Relaxed surfaces of ScAlGa2 (P-3m1)

Miller indices refer to the conventional cell with roughly a = 5.8 Å, c = 7.0 Å. A slab's termination, or an adsorbate's site, needn't be the most stable one. Unless it was free, the lattice is the bulk crystal's, which may come from another functional.

A (0001) slab (6 Al, 12 Ga and 6 Sc atoms), relaxed in r2SCAN:
24
Lattice="5.7604 0 0 -2.8802 4.9887 0 0 0 26.7389" pbc="T T F"
Ga 0 1.694 7.353
Ga -1.413 4.142 7.353
Ga 1.413 4.142 7.353
Sc 2.88 1.663 7.484
Al -1.412 2.511 9.785
Al 1.412 2.511 9.785
Al 0 4.956 9.785
Sc 0 0 9.912
Ga 1.454 0.839 12.163
Ga 4.307 0.839 12.163
Sc 0 3.326 12.228
Ga 2.88 3.31 12.163
Sc 2.88 1.663 14.511
Ga 0 1.679 14.576
Ga -1.426 4.149 14.576
Ga 1.426 4.149 14.576
Sc 0 0 16.827
Al 2.88 0.033 16.953
Al 1.469 2.478 16.953
Al 4.292 2.478 16.953
Sc 0 3.326 19.255
Ga 1.467 0.847 19.385
Ga 4.293 0.847 19.385
Ga 2.88 3.295 19.385

A (20-21) slab (15 Al, 30 Ga and 15 Sc atoms), relaxed in r2SCAN:
60
Lattice="5.7604 0 0 2.8802 14.9194 0 0 0 24.3437" pbc="T T F"
Ga 2.88 3.282 7.248
Ga 1.458 0.799 7.265
Ga 4.302 0.799 7.265
Al 1.411 5.792 7.326
Al 4.35 5.792 7.326
Ga 5.76 8.206 7.259
Ga 4.29 10.819 7.314
Ga 7.231 10.819 7.314
Al 2.88 13.234 7.376
Sc 5.76 3.24 7.541
Sc 5.76 13.265 7.474
Sc 2.88 8.319 7.558
Ga 4.365 7.39 9.748
Ga 7.156 7.39 9.748
Ga 1.475 2.48 9.792
Ga 4.285 2.48 9.792
Sc 2.88 4.957 9.827
Al 5.76 4.977 9.795
Sc 5.76 9.881 9.827
Ga 2.88 10.032 9.751
Al 4.309 12.415 9.776
Al 7.211 12.415 9.776
Ga 5.76 14.904 9.754
Sc 5.76 0.037 9.89
Sc 2.88 1.582 12.166
Ga 5.76 1.673 12.191
Al 1.44 4.124 12.172
Al 4.32 4.124 12.172
Ga 2.88 6.574 12.153
Sc 5.76 6.665 12.178
Ga 4.33 9.134 12.183
Ga 7.19 9.134 12.183
Sc 2.88 11.583 12.172
Al 5.76 11.583 12.172
Ga 4.33 14.033 12.161
Ga 7.19 14.033 12.161
Al 2.88 3.27 14.548
Sc 5.76 3.29 14.517
Sc 2.88 8.21 14.454
Sc 5.76 13.286 14.517
Ga 1.485 0.857 14.596
Ga 4.276 0.857 14.596
Ga 1.405 5.767 14.551
Ga 4.355 5.767 14.551
Ga 5.76 8.262 14.59
Al 4.309 10.752 14.568
Al 7.211 10.752 14.568
Ga 2.88 13.134 14.593
Sc 2.88 5.007 16.803
Sc 2.88 14.848 16.785
Sc 5.76 9.901 16.87
Al 1.47 2.455 17.018
Al 4.291 2.455 17.018
Al 2.88 9.933 16.967
Ga 4.29 12.347 17.03
Ga 7.231 12.347 17.03
Ga 2.88 0.041 17.085
Ga 5.76 4.965 17.096
Ga 4.339 7.448 17.078
Ga 7.182 7.448 17.078

A (10-11) slab (9 Al, 18 Ga and 9 Sc atoms), relaxed in r2SCAN with the first 12 atoms held:
36
Lattice="5.7604 0 0 2.8802 8.6205 0 0 0 26.4359" pbc="T T F"
Sc 5.76 7.582 11.518
Ga 2.88 7.669 11.57
Al 1.44 1.403 12.232
Al 4.32 1.403 12.232
Ga 2.88 3.758 12.894
Sc 5.76 3.845 12.945
Ga 4.328 6.218 13.614
Ga 7.193 6.218 13.614
Sc 2.88 8.58 14.266
Al 5.76 8.58 14.266
Ga 1.447 2.322 14.917
Ga 4.313 2.322 14.917
Ga 2.881 2.191 7.317
Sc 5.762 1.884 7.528
Al 4.356 4.342 8.071
Al 7.166 4.345 8.069
Ga 5.761 6.648 8.584
Sc 2.88 6.726 8.925
Ga 1.494 0.457 9.409
Ga 4.266 0.455 9.408
Sc 2.881 2.842 10.247
Al 5.762 2.856 10.201
Ga 4.371 5.199 10.786
Ga 7.151 5.199 10.786
Sc 2.879 4.699 15.544
Ga 5.76 4.714 15.678
Al 4.293 7.124 16.305
Al 7.226 7.125 16.305
Sc 2.879 0.949 16.978
Ga 5.761 0.942 17.379
Ga 1.448 3.279 17.852
Ga 4.31 3.278 17.86
Sc 5.759 5.645 18.29
Al 2.878 5.633 18.469
Ga 4.282 7.904 18.926
Ga 7.237 7.904 18.928

A (10-10) slab (9 Al, 18 Ga and 9 Sc atoms), relaxed in r2SCAN with the first 12 atoms held:
36
Lattice="5.7604 0 0 0 7.0303 0 0 0 29.0389" pbc="T T F"
Ga 2.88 2.303 12.447
Sc 0 2.404 12.439
Al 1.44 0 13.27
Al 4.32 0 13.27
Sc 2.88 4.626 14.102
Ga 0 4.727 14.093
Ga 1.447 2.303 14.929
Ga 4.313 2.303 14.929
Sc 0 0 15.764
Al 2.88 0 15.764
Ga 1.447 4.727 16.6
Ga 4.313 4.727 16.6
Ga 0 2.173 7.366
Sc 2.88 2.452 7.569
Al 1.393 0.025 8.174
Al 4.368 0.025 8.174
Ga 2.88 4.904 8.795
Sc 0 4.614 9.077
Ga 1.385 2.274 9.907
Ga 4.376 2.274 9.907
Al 0 0.003 10.739
Sc 2.88 0.02 10.798
Ga 1.457 4.722 11.547
Ga 4.303 4.722 11.547
Sc 2.88 2.392 17.42
Ga 0 2.261 17.544
Al 1.435 0.011 18.294
Al 4.325 0.011 18.294
Sc 0 4.593 19.046
Ga 2.88 4.745 19.03
Ga 1.451 2.32 20.16
Ga 4.309 2.32 20.16
Sc 2.88 7.02 20.753
Al 0 0.037 20.877
Ga 1.518 4.721 21.463
Ga 4.242 4.721 21.463
